Relaxed crystal structures

CdIrF6 (R-3), relaxed in r2SCAN:
{"group": "R-3", "cell": {"a": 5.143, "c": 14.626}, "sites": [["Cd", "3a", 0, 0, 0], ["Ir", "3b", 0, 0, 0.5], ["F", "18f", -0.0081, 0.3008, 0.5784]]}

MnPtF6 (R-3), relaxed in r2SCAN:
{"group": "R-3", "cell": {"a": 5.107, "c": 14.098}, "sites": [["Mn", "3a", 0, 0, 0], ["Pt", "3b", 0, 0, 0.5], ["F", "18f", 0.0105, 0.3697, 0.2482]]}
